Relaxed structures: amorphous SiO2/HfO2 with an oxide layer of 75% Ac and 25% Ti

Each slab has the added oxide between SiO2 below and HfO2 above. Learned potentials melted, quenched and relaxed it. DFT then relaxed only its middle, for up to 12 steps.

A slab (Ac6Hf24O109Si24Ti2), relaxed in r2SCAN:
165
Lattice="10.5 0 0 0 10.5 0 0 0 29" pbc="T T F"
O 6.88 1.986 5.133
O 9.453 3.037 5.122
O 0.9 5.006 5.226
O 8.8 5.603 5.347
O 7.811 8.13 5.368
O 8.746 0.333 5.506
O 3.539 5.602 5.524
O 6.226 5.941 5.626
Si 8.409 1.913 5.709
Si 9.922 4.499 5.743
O 1.839 7.519 5.737
O 4.389 0.881 5.785
O 4.967 3.49 5.832
Si 2.026 5.938 5.99
Si 7.684 6.596 5.969
O 2.057 10.131 6.037
Si 5.539 1.998 6.056
Si 4.941 5.082 6.143
O 10.185 8.838 6.055
Si 8.664 9.329 6.116
Si 1.22 8.806 6.479
Si 3.386 0.126 6.827
O 8.416 2.32 7.28
O 10.035 4.465 7.372
O 3.985 9.291 7.513
O 5.978 1.661 7.601
O 1.813 5.718 7.591
O 7.998 6.759 7.584
O 8.048 9.364 7.636
O 4.933 5.23 7.746
O 3.024 1.074 8.07
O 1.264 8.725 8.101
O 1.68 3.224 8.169
Si 0.859 4.606 8.286
O 5.887 7.891 8.295
Si 7.259 2.281 8.395
Si 7.469 8.053 8.436
Si 4.512 8.521 8.814
Si 2.843 2.431 8.937
O 6.792 3.721 9.012
O 4.24 3.204 9.134
Si 5.312 4.415 9.083
O 3.537 7.265 9.199
O 7.837 1.277 9.529
Si 0.897 9.192 9.616
O 10.203 10.327 9.648
O 0.551 4.708 9.87
O 7.903 7.89 9.956
O 4.705 9.412 10.162
O 5.178 5.513 10.292
O 2.203 9.764 10.405
Si 8.995 0.616 10.466
O 2.213 2.533 10.471
Si 3.792 6.379 10.541
O 0.483 7.939 10.548
Si 1.626 4.049 10.945
O 2.793 5.184 10.96
Si 3.528 9.277 11.324
O 8.212 9.978 11.415
O 9.55 1.655 11.52
Si 7.961 8.372 11.484
O 3.654 7.58 11.678
O 9.146 7.518 12.213
Si 0.288 7.879 12.191
O 5.582 2.203 12.315
O 0.985 3.726 12.335
O 6.657 8.103 12.387
O 3.45 10.118 12.636
Ac 1.133 1.089 12.75
O 1.017 6.622 12.841
O 0.477 9.23 13.012
Ac 9.561 4.995 13.15
Ac 7.326 1.015 13.633
Ti 4.623 2.967 13.552
O 4.906 4.754 13.815
O 7.31 6.073 14.019
Si 6.756 7.611 13.978
O 2.849 2.48 14.1
O 8.21 3.298 14.243
Ac 3.215 6.661 14.284
O 9.674 0.886 14.446
O 5.326 7.745 14.702
O 7.717 8.683 14.757
O 5.69 2.562 14.936
O 0.529 3.242 15.058
Hf 6.634 4.419 15.125
O 9.818 5.881 15.305
Si 2.125 3.093 15.431
O 2.445 4.677 15.729
Ac 9.914 9.257 15.723
O 1.612 7.485 15.937
Hf 9.35 2.389 15.991
O 7.651 1.112 16.265
Hf 0.613 5.318 16.538
O 2.443 2.13 16.676
O 6.005 5.529 16.652
O 7.858 3.706 16.754
O 10.422 1.045 17.011
Ac 6.353 8.045 17.189
O 10.33 3.688 17.562
O 3.927 7.099 17.65
O 8.484 9.283 17.815
Ti 6.855 1.3 17.902
Hf 2.087 8.011 17.859
O 3.114 9.827 17.907
O 5.764 10.331 17.9
Hf 1.717 0.85 18.048
O 5.75 2.846 18.078
O 0.428 6.573 18.063
O 0.678 9.508 18.073
Hf 6.909 4.677 18.272
O 7.843 6.52 18.438
O 8.348 1.417 19.017
O 3.149 4.571 19.157
Hf 9.573 9.966 19.266
O 3.116 1.389 19.421
Hf 9.79 3.02 19.446
Hf 4.294 3.023 19.522
Hf 9.546 6.282 19.52
Hf 3.966 6.374 19.546
Hf 4.467 10.103 19.474
O 8.353 4.352 19.607
O 0.396 1.188 19.77
O 2.494 7.64 19.751
O 5.341 8.232 19.832
O 5.584 4.802 19.909
O 5.599 1.193 20.043
O 0.314 4.682 20.036
O 10.076 8.178 20.021
O 4.336 2.939 21.62
O 9.585 2.934 21.612
O 4.336 6.439 21.619
O 9.584 6.437 21.612
O 4.338 9.941 21.62
O 9.586 9.939 21.616
O 1.616 2.94 21.807
O 6.865 2.941 21.814
O 1.616 6.438 21.812
O 6.865 6.442 21.819
O 1.617 9.938 21.811
O 6.867 9.943 21.814
Hf 0.502 1.188 22.093
Hf 5.751 1.192 22.103
Hf 0.503 4.687 22.094
Hf 5.753 4.691 22.104
Hf 0.503 8.188 22.096
Hf 5.754 8.192 22.102
Hf 3.087 2.938 23.203
Hf 8.341 2.938 23.201
Hf 3.09 6.437 23.204
Hf 8.343 6.439 23.204
Hf 3.089 9.938 23.203
Hf 8.341 9.941 23.203
O 1.944 1.191 23.619
O 4.387 1.188 23.58
O 7.196 1.192 23.628
O 9.639 1.189 23.572
O 1.944 4.688 23.625
O 4.388 4.69 23.578
O 7.198 4.689 23.63
O 9.639 4.686 23.569
O 1.945 8.189 23.625
O 4.387 8.188 23.576
O 7.197 8.195 23.629
O 9.639 8.184 23.572

A slab (Ac6Hf24O109Si24Ti2), relaxed in r2SCAN:
165
Lattice="10.5 0 0 0 10.5 0 0 0 30" pbc="T T F"
O 8.882 0.385 5.146
O 0.942 1.291 5.239
O 3.593 0.827 5.373
O 0.524 9.231 5.368
O 6.196 0.616 5.458
O 0.556 6.672 5.6
Si 10.387 0.167 5.726
O 7.774 2.646 5.939
O 2.601 3.229 5.881
Si 7.65 1.052 5.991
Si 2.325 1.642 5.982
O 9.667 4.363 6.097
O 2.803 8.039 6.104
Si 1.197 8.036 6.221
O 5.389 7.23 6.288
Si 4.857 0.524 6.356
O 7.023 5.058 6.361
Si 8.195 3.984 6.718
O 4.294 5.002 6.692
Si 0.125 5.529 6.666
Si 5.708 5.776 6.949
Si 4.173 8.086 6.965
Si 2.924 4.26 7.096
O 4.696 9.592 7.057
O 10.269 0.291 7.336
O 1.544 5.079 7.326
O 7.701 0.554 7.543
O 2.305 1.253 7.585
O 4.858 1.587 7.614
O 9.619 6.216 7.76
O 0.794 8.129 7.818
O 8.791 8.791 8.24
Si 8.999 10.402 8.246
O 8.339 3.732 8.314
Si 3.509 1.893 8.492
O 3.242 3.494 8.501
O 5.988 5.991 8.537
O 3.883 7.493 8.459
Si 9.894 7.629 8.496
Si 5.051 6.898 9.5
Si 8.312 3.72 9.945
O 9.411 10.428 9.869
O 3.587 1.421 9.986
O 10.172 7.758 10.088
O 7.235 2.519 10.231
O 9.864 3.14 10.159
O 5.682 8.21 10.153
O 4.285 6.007 10.633
Si 9.393 9.072 10.823
O 6.682 0.107 10.889
O 8.053 4.928 10.944
O 2.542 9.792 10.94
Ac 2.087 7.653 11.143
O 7.978 8.469 11.21
Si 2.803 0.819 11.277
Si 6.452 9.062 11.335
Si 7.258 1.507 11.485
O 1.401 1.606 11.556
Ti 10.341 2.487 11.725
O 8.789 1.572 12.078
O 4.482 3.595 12.069
Si 4.2 5.173 12.121
O 2.538 5.295 12.233
O 10.309 9.112 12.165
O 3.792 1.078 12.525
O 6.32 1.935 12.714
O 0.098 4.087 12.672
O 5.803 8.863 12.743
Si 4.765 2.276 13.015
O 5.14 5.932 13.158
Si 1.399 4.787 13.371
O 2.697 8.032 13.395
Ac 7.86 5.436 13.489
Si 9.709 8.993 13.727
O 0.872 6.258 13.894
O 8.634 7.827 13.948
O 9.329 10.454 14.225
O 2.101 3.925 14.46
Si 1.679 7.535 14.549
O 4.598 2.438 14.592
Ac 4.898 7.992 14.74
O 0.484 8.632 14.724
O 7.005 3.761 15.09
O 9.142 5.298 15.582
O 2.615 7.253 15.843
Hf 10.263 0.661 15.856
O 9.822 2.53 15.852
Ti 5.494 3.22 16.031
O 6.417 6.817 16.026
O 1.745 0.54 16.068
O 4.721 4.816 16.447
Hf 8.427 3.739 16.636
Ac 8.866 7.537 16.573
Ac 2.294 4.067 16.787
O 9.175 10.278 17.166
O 4.084 2.273 17.354
O 6.648 2.7 17.392
O 0.5 7.78 17.404
O 3.981 9.469 17.456
Hf 2.814 0.676 17.684
Hf 5.824 5.952 17.899
Hf 2.317 7.828 17.931
O 7.821 5.291 18.029
O 1.466 2.243 18.204
O 1.903 5.827 18.374
O 6.976 7.965 18.367
O 9.097 3.066 18.506
O 4.444 7.265 18.627
O 1.728 9.735 18.681
O 5.86 0.517 18.839
O 5.142 4.402 18.994
Hf 5.361 9.106 19.05
Hf 5.212 2.48 19.171
Ac 8.405 0.759 19.294
O 9.699 6.222 19.849
O 3.233 1.194 19.917
Hf 8.537 4.386 19.881
O 9.612 8.994 19.881
Hf 8.2 7.601 20.005
Hf 1.392 2.475 20.155
Hf 1.205 5.709 20.201
O 7.028 2.724 20.304
O 2.631 4.165 20.316
O 2.055 7.688 20.266
O 7.005 5.962 20.384
O 6.962 9.265 20.434
Hf 0.892 9.506 20.411
O 0.051 3.975 20.482
O 0.269 0.876 20.556
O 4.55 9.388 21.174
O 4.709 2.511 21.404
O 4.564 6.021 21.577
O 8.009 0.723 22.012
Hf 3.681 0.758 22.019
O 8.115 4.266 21.983
Hf 3.568 7.689 22.037
O 8.075 7.694 22.028
O 2.272 2.378 22.13
Hf 3.679 4.256 22.08
O 2.139 5.976 22.105
O 2.191 9.581 22.088
Hf 6.565 2.483 22.361
Hf 6.564 5.987 22.361
Hf 6.565 9.484 22.364
O 5.675 0.734 22.986
O 10.15 2.474 23.018
O 5.676 4.234 22.979
O 10.149 5.98 23.02
O 5.674 7.734 22.988
O 10.149 9.478 23.029
Hf 9.087 0.732 23.734
Hf 9.088 4.233 23.721
Hf 9.087 7.732 23.73
O 2.727 0.73 23.907
O 2.729 4.234 23.906
O 2.731 7.732 23.917
Hf 1.401 2.479 23.954
Hf 1.402 5.981 23.956
Hf 1.402 9.478 23.959
O 7.873 2.482 24.081
O 7.871 5.976 24.076
O 7.87 9.478 24.087
O 0.361 0.733 24.803
O 0.362 4.227 24.794
O 0.36 7.727 24.801

A slab (Ac6Hf24O109Si24Ti2), relaxed in r2SCAN:
165
Lattice="10.5 0 0 0 10.5 0 0 0 30" pbc="T T F"
O 8.595 2.858 5.368
O 0.786 3.398 5.544
O 10.207 0.818 5.632
O 5.875 2.416 5.689
O 2.65 5.409 5.706
O 3.262 2.797 5.843
O 3.583 8.041 5.916
O 1.741 9.798 5.908
Si 10.053 2.413 5.97
O 4.184 0.282 6.128
Si 2.167 3.931 6.247
Si 7.246 3.088 6.269
O 9.866 8.601 6.326
Si 4.482 1.883 6.373
Si 0.245 10.005 6.442
O 5.073 6.066 6.48
Si 3.532 6.531 6.52
O 7.477 7.368 6.518
Si 3.209 9.513 6.503
O 7.181 4.684 6.551
Si 6.567 6.095 7.054
Si 8.673 8.107 7.35
O 10.048 2.59 7.58
O 7.49 2.323 7.678
O 2.063 4.099 7.882
O 4.572 2.184 7.962
O 2.935 6.519 8.04
O 0.291 10.341 8.032
O 3.147 9.309 8.106
O 8.343 9.506 8.145
Si 8.811 2.454 8.6
O 8.938 7.068 8.619
O 6.499 6.269 8.675
Si 2.335 5.307 8.952
Si 9.527 10.202 9.042
Si 4.685 1.735 9.518
O 8.926 1.12 9.552
O 9.101 3.687 9.629
Si 7.656 6.993 9.626
O 0.805 5.335 9.681
Si 3.372 9.357 9.702
O 4.185 0.247 9.838
O 3.396 5.148 10.118
O 6.096 2.092 10.196
O 6.919 8.302 10.193
O 3.641 2.663 10.348
O 4.298 8.214 10.314
O 9.8 9.309 10.316
Si 0.002 4.115 10.404
O 1.009 2.816 10.497
O 1.929 9.214 10.498
O 8.418 6.348 10.913
Si 2.373 2.537 11.313
Si 5.632 8.222 11.281
Si 0.552 9.078 11.317
Ac 5.182 4.521 11.576
O 2.426 1.057 11.945
O 0.181 7.607 11.94
Ac 7.101 0.893 11.997
O 10.123 4.322 11.975
O 5.68 6.801 12.03
O 5.742 9.59 12.102
Si 9.112 7.142 12.156
O 7.516 3.849 12.441
O 0.303 10.232 12.448
O 2.636 3.553 12.589
O 8.293 8.322 12.876
O 5.359 2.187 13.094
Si 8.894 4.379 13.053
Si 1.528 0.548 13.2
O 8.972 6.043 13.381
O 0.995 1.949 13.896
Si 2.068 3.184 14.121
O 2.198 10.039 14.193
O 9.07 3.755 14.532
Ti 7.999 7.486 14.634
Ti 5.144 1.988 14.803
O 1.654 4.526 14.878
O 4.884 0.174 15.041
O 3.292 2.599 15.058
O 6.704 8.698 15.148
O 7.077 1.82 15.453
O 5.481 3.9 15.456
O 9.346 8.232 15.495
Ac 1.512 8.313 15.55
Hf 7.444 3.832 15.742
O 7.451 5.982 15.669
Si 5.286 9.312 15.816
O 4.166 8.172 16.011
Ac 3.353 4.784 16.506
Ac 8.46 10.35 16.613
O 0.551 9.883 17.084
O 6.028 9.852 17.19
O 1.779 6.593 17.257
O 7.396 3.922 17.738
Ac 6.592 6.576 17.96
O 7.938 8.67 18.571
O 4.982 4.52 18.74
O 7.489 1.11 18.788
O 2.288 4.393 18.762
O 2.167 1.286 18.9
O 10.124 1.292 18.906
O 10.232 4.582 18.937
O 4.97 1.21 18.969
Hf 0.994 6.24 18.998
O 5.125 8.195 19.026
Hf 0.889 10.113 18.996
Hf 6.259 2.847 19.102
O 0.104 8.091 19.095
Hf 6.226 9.942 19.227
Hf 1.039 2.889 19.418
O 7.897 6.356 19.988
O 2.576 9.63 20.08
O 2.56 6.51 20.194
Hf 8.97 8.192 20.333
Hf 3.587 1.118 20.404
Hf 8.791 1.157 20.447
Hf 3.754 4.651 20.389
O 7.72 3.064 20.462
Hf 8.952 4.736 20.497
Hf 3.849 8.063 20.505
O 7.699 9.898 20.732
O 2.487 2.914 20.809
O 10.229 9.999 20.81
O 5.023 2.945 20.86
O 10.262 6.343 20.948
O 4.955 9.959 20.938
O 10.224 2.892 20.965
O 4.942 6.301 20.974
O 3.828 1.153 22.572
O 9.078 1.159 22.566
O 3.824 4.657 22.57
O 9.073 4.658 22.567
O 3.827 8.157 22.573
O 9.076 8.15 22.57
O 1.104 1.152 22.768
O 6.356 1.153 22.759
O 1.102 4.653 22.773
O 6.351 4.653 22.76
O 1.104 8.147 22.771
O 6.353 8.154 22.761
Hf 5.237 6.403 23.05
Hf 5.238 2.902 23.051
Hf 10.489 2.902 23.054
Hf 10.487 6.4 23.06
Hf 5.237 9.903 23.054
Hf 10.491 9.9 23.053
Hf 7.825 1.153 24.149
Hf 2.575 1.15 24.157
Hf 2.576 4.651 24.159
Hf 7.822 4.652 24.151
Hf 2.575 8.149 24.16
Hf 7.822 8.152 24.152
O 3.868 2.902 24.524
O 9.116 2.905 24.522
O 3.871 6.403 24.526
O 9.117 6.402 24.531
O 3.869 9.905 24.529
O 9.117 9.906 24.52
O 1.426 2.901 24.584
O 6.675 2.903 24.577
O 1.428 6.4 24.59
O 6.675 6.403 24.575
O 1.426 9.899 24.583
O 6.676 9.903 24.578

A slab (Ac6Hf24O109Si24Ti2), relaxed in r2SCAN:
165
Lattice="10.5 0 0 0 10.5 0 0 0 30" pbc="T T F"
O 2.804 2.815 5.442
O 8.186 3.61 5.423
O 5.684 2.677 5.589
O 4.209 0.537 5.652
O 9.304 6.249 5.679
O 7.726 0.898 5.807
O 0.268 4.088 5.763
O 0.856 7.983 5.864
Si 4.201 2.12 6.015
Si 7.235 2.443 6.097
Si 9.264 4.665 6.096
O 8.827 8.846 6.106
O 6.186 9.282 6.085
O 3.549 8.567 6.172
Si 1.425 3.113 6.333
Si 9.853 7.605 6.416
Si 4.667 9.713 6.473
Si 7.643 9.903 6.498
O 0.707 1.694 6.727
Si 2.077 8.446 6.848
O 1.689 9.894 7.452
O 4.124 2.274 7.62
O 7.365 2.613 7.72
O 1.978 3.761 7.719
O 8.797 4.752 7.651
Si 0.971 0.713 8.01
O 10.065 7.369 8.042
O 2.145 7.383 8.081
O 4.688 10.034 8.062
O 7.71 10.076 8.109
Si 2.926 2.761 8.587
Si 7.881 3.848 8.637
O 10.11 0.345 8.773
O 5.566 7.511 8.791
O 1.993 1.491 9.017
O 6.623 4.888 8.98
Si 0.854 7.152 9.045
Si 4.978 8.989 9.326
Si 8.679 10.363 9.336
Si 5.903 6.181 9.683
O 0.843 5.734 9.84
O 3.546 3.317 9.926
O 8.67 3.616 10.007
O 8.082 1.055 10.244
O 0.946 8.284 10.22
O 3.663 8.778 10.234
O 8.813 9.083 10.326
O 4.554 5.642 10.408
O 5.87 9.715 10.477
O 6.809 6.74 10.89
Si 3.866 4.367 11.09
Si 1.046 5.393 11.43
Si 8.954 3.866 11.569
Si 7.639 1.191 11.772
O 0.007 4.2 11.804
O 2.499 4.83 11.788
Si 1.21 8.3 11.829
Si 8.905 9.031 11.93
Hf 4.371 9.76 11.918
O 6.076 1.391 12.005
O 4.749 3.612 12.211
O 8.459 2.503 12.34
O 8.122 5.052 12.281
O 0.873 6.758 12.286
Si 7.269 6.484 12.406
O 10.455 9.239 12.414
O 2.502 8.945 12.53
O 3.647 1.081 12.605
O 8.319 7.727 12.641
O 8.104 10.326 12.569
Si 4.865 2.121 12.884
O 5.504 9.124 13.415
O 6.268 6.242 13.603
Ac 1.059 0.639 14.339
O 5.374 2.259 14.374
Ac 7.281 4 14.69
Ti 7.171 9.614 14.653
O 9.55 2.553 15.046
O 1.646 2.758 15.061
O 8.295 0.359 15.182
O 9.704 5.205 15.336
Ac 4.564 7.73 15.282
O 7.89 8.15 15.384
O 2.575 9.472 15.63
Ti 0.275 3.716 15.824
O 5.929 9.896 15.952
O 4.667 4.456 16.281
O 1.84 5.117 16.353
O 0.211 0.255 16.537
O 7.276 5.595 16.5
Hf 8.981 6.771 16.518
O 7.134 2.648 16.714
Ac 4.638 1.519 16.769
Hf 8.901 1.533 16.762
O 0.381 7.628 16.753
Si 3.217 4.436 16.983
Hf 1.513 9.417 17.319
O 5.318 7.924 17.434
O 10.149 3.014 17.521
O 2.853 3.043 17.729
Hf 6.489 4.495 18.02
Hf 6.725 9.263 17.98
O 3.087 0.016 18.132
Hf 1.23 6.209 18.065
O 8.328 7.917 18.147
O 9.765 5.649 18.163
O 3.289 5.477 18.264
O 8.493 0.303 18.422
O 5.842 0.48 18.561
O 2.064 7.888 18.66
O 5.096 3.389 18.952
O 7.831 3.518 19.073
O 6.587 5.946 19.352
O 0.885 10.388 19.402
Hf 9.72 4.014 19.55
O 1.22 4.523 19.531
Ac 4.4 7.289 19.641
Hf 3.141 3.816 19.819
O 6.533 8.627 19.866
Hf 9.611 0.137 20.046
Hf 2.775 0.187 20.081
Hf 7.999 7.213 20.068
Ac 6.471 1.906 20.347
O 3.648 1.936 20.6
O 9.363 2.054 20.617
O 9.108 5.534 20.685
O 9.17 8.86 20.709
O 3.815 9.264 20.749
O 3.945 5.261 20.774
O 2.481 0.232 22.337
O 7.732 0.225 22.337
O 2.477 3.72 22.333
O 7.728 3.728 22.336
O 2.483 7.226 22.332
O 7.731 7.225 22.338
O 5.01 0.226 22.527
O 10.258 0.225 22.534
O 5.006 3.724 22.53
O 10.256 3.726 22.532
O 5.009 7.226 22.534
O 10.258 7.224 22.526
Hf 3.891 1.974 22.82
Hf 9.144 1.975 22.82
Hf 3.895 5.475 22.816
Hf 9.142 5.475 22.821
Hf 3.896 8.977 22.818
Hf 9.144 8.974 22.821
Hf 1.23 0.225 23.922
Hf 6.479 0.225 23.92
Hf 1.229 3.724 23.92
Hf 6.477 3.724 23.92
Hf 1.23 7.223 23.916
Hf 6.481 7.224 23.924
O 0.081 1.976 24.348
O 2.523 1.976 24.296
O 5.33 1.974 24.347
O 7.771 1.977 24.291
O 0.083 5.477 24.346
O 2.524 5.474 24.286
O 5.332 5.475 24.345
O 7.774 5.477 24.296
O 0.083 8.972 24.347
O 2.524 8.977 24.288
O 5.333 8.978 24.348
O 7.774 8.975 24.294

A slab (Ac6Hf24O109Si24Ti2), relaxed in r2SCAN:
165
Lattice="10.5 0 0 0 10.5 0 0 0 30" pbc="T T F"
O 7.322 1.73 5.475
O 6.641 9.567 5.554
O 9.236 10.458 5.583
O 7.495 7.1 5.74
O 0.609 8.67 5.699
O 7.77 4.581 5.792
O 1.306 0.767 5.943
Si 7.697 0.242 6.027
O 10.034 6.24 6.006
O 4.83 7.526 6.142
O 2.22 6.694 6.2
Si 0.179 10.134 6.238
Si 6.352 8.117 6.286
O 3.028 2.708 6.413
Si 7.357 3.101 6.381
Si 8.454 5.959 6.383
O 4.219 4.967 6.502
Si 0.727 7.261 6.5
Si 3.73 6.478 6.767
O 5.844 3.1 6.998
Si 1.938 1.7 7.115
Si 4.263 3.494 7.169
O 8.655 2.882 7.31
O 7.672 0.173 7.661
O 0.671 2.4 7.916
O 6.643 8.289 7.869
O 0.143 10.117 7.868
O 8.443 6.073 8.016
O 0.541 7.594 8.101
O 2.887 0.908 8.201
O 3.634 6.554 8.364
Si 9.725 2.888 8.497
Si 7.491 9.409 8.67
O 3.903 3.24 8.762
Si 0.024 8.908 8.949
O 10.012 4.357 9.132
O 8.922 8.813 9.163
Si 3.677 1.711 9.393
Si 8.964 5.57 9.476
O 5.192 1.165 9.656
O 9.306 1.928 9.738
Si 3.64 6.859 9.954
O 6.769 9.734 10.054
O 7.577 5.244 10.288
O 0.926 8.748 10.25
O 9.931 6.508 10.405
O 3.931 8.389 10.449
O 4.785 5.875 10.535
O 2.846 1.797 10.729
O 2.174 6.482 10.701
Si 6.096 0.493 10.808
Si 0.737 7.285 10.982
Si 6.168 5.049 11.117
O 5.61 3.595 11.313
Ti 9.123 1.442 11.468
O 7.288 1.25 11.617
O 9.818 10.29 11.678
Ac 3.244 3.779 11.876
Si 4.162 9.024 11.929
O 5.106 10.344 11.943
O 0.29 7.792 12.472
O 6.322 5.805 12.557
O 10.094 2.376 12.687
O 2.805 9.339 12.724
O 4.986 7.994 12.867
Si 10.074 9.249 12.895
O 1.181 4.599 13.057
Si 5.206 6.501 13.531
Si 10.41 3.708 13.634
O 8.671 8.906 13.574
O 9.047 4.509 13.707
O 3.802 5.735 13.757
O 0.601 9.908 13.993
Si 2.249 9.799 14.181
O 3.369 3.174 14.285
O 2.62 0.824 14.566
Ac 9.002 6.607 14.708
Ac 6.511 9.399 14.702
O 6.052 6.834 14.852
Hf 2.202 4.864 15.01
O 0.595 3.363 15.119
Si 3.861 1.942 15.306
O 0.876 6.408 15.302
O 4.938 0.62 15.416
O 2.528 8.828 15.432
O 5.278 2.858 15.827
O 7.827 8.288 16.314
Ac 0.784 1.078 16.378
O 7.528 0.35 16.458
O 2.952 2.174 16.686
Ac 5.959 5.046 16.65
O 8.325 5.5 16.705
O 2.924 5.718 16.69
Ti 6.137 1.508 16.84
Hf 1.549 7.611 16.815
O 0.07 9.043 16.963
O 7.272 2.805 17.544
Hf 8.639 9.335 17.727
O 5.005 6.683 18.129
O 0.328 6.53 18.158
O 5.035 1.099 18.3
O 9.705 0.763 18.441
O 1.918 0.642 18.54
Hf 9.004 5.724 18.499
O 4.644 3.941 18.561
O 2.138 3.978 18.628
O 9.878 3.827 18.668
O 2.404 7.67 18.735
Hf 3.238 2.265 18.811
Hf 3.363 5.731 18.829
O 8.567 7.687 18.9
Hf 8.588 2.345 18.988
O 7.25 10.041 19.198
O 7.251 5.087 19.383
Ac 6.269 7.61 19.866
Hf 5.823 0.542 20.143
Hf 0.641 0.64 20.09
Hf 0.803 7.327 20.056
Hf 5.83 3.947 20.192
Hf 0.842 4.021 20.187
O 7.108 2.271 20.298
O 1.91 2.265 20.444
O 2.01 5.735 20.454
O 0.072 9.232 20.459
O 4.546 2.233 20.587
O 4.695 5.635 20.61
O 9.948 5.763 20.573
O 4.78 9.429 20.635
O 9.884 2.219 20.655
O 0.637 0.506 22.295
O 5.886 0.506 22.285
O 0.636 4.004 22.291
O 5.884 4.009 22.285
O 0.638 7.51 22.29
O 5.886 7.506 22.283
O 3.359 0.51 22.477
O 8.612 0.507 22.485
O 3.355 4.007 22.476
O 8.61 4.008 22.484
O 3.36 7.508 22.484
O 8.608 7.51 22.479
Hf 4.475 2.259 22.764
Hf 9.727 2.258 22.776
Hf 4.472 5.757 22.766
Hf 9.723 5.76 22.77
Hf 4.475 9.259 22.764
Hf 9.727 9.257 22.775
Hf 1.893 0.507 23.876
Hf 7.139 0.506 23.871
Hf 1.889 4.006 23.874
Hf 7.136 4.007 23.871
Hf 1.889 7.507 23.875
Hf 7.136 7.507 23.869
O 5.843 2.26 24.238
O 0.591 5.761 24.243
O 5.839 5.758 24.241
O 0.597 9.256 24.25
O 5.843 9.258 24.239
O 0.595 2.259 24.252
O 3.038 2.257 24.293
O 8.284 2.257 24.297
O 3.033 5.753 24.295
O 8.281 5.76 24.294
O 3.039 9.261 24.294
O 8.285 9.255 24.297
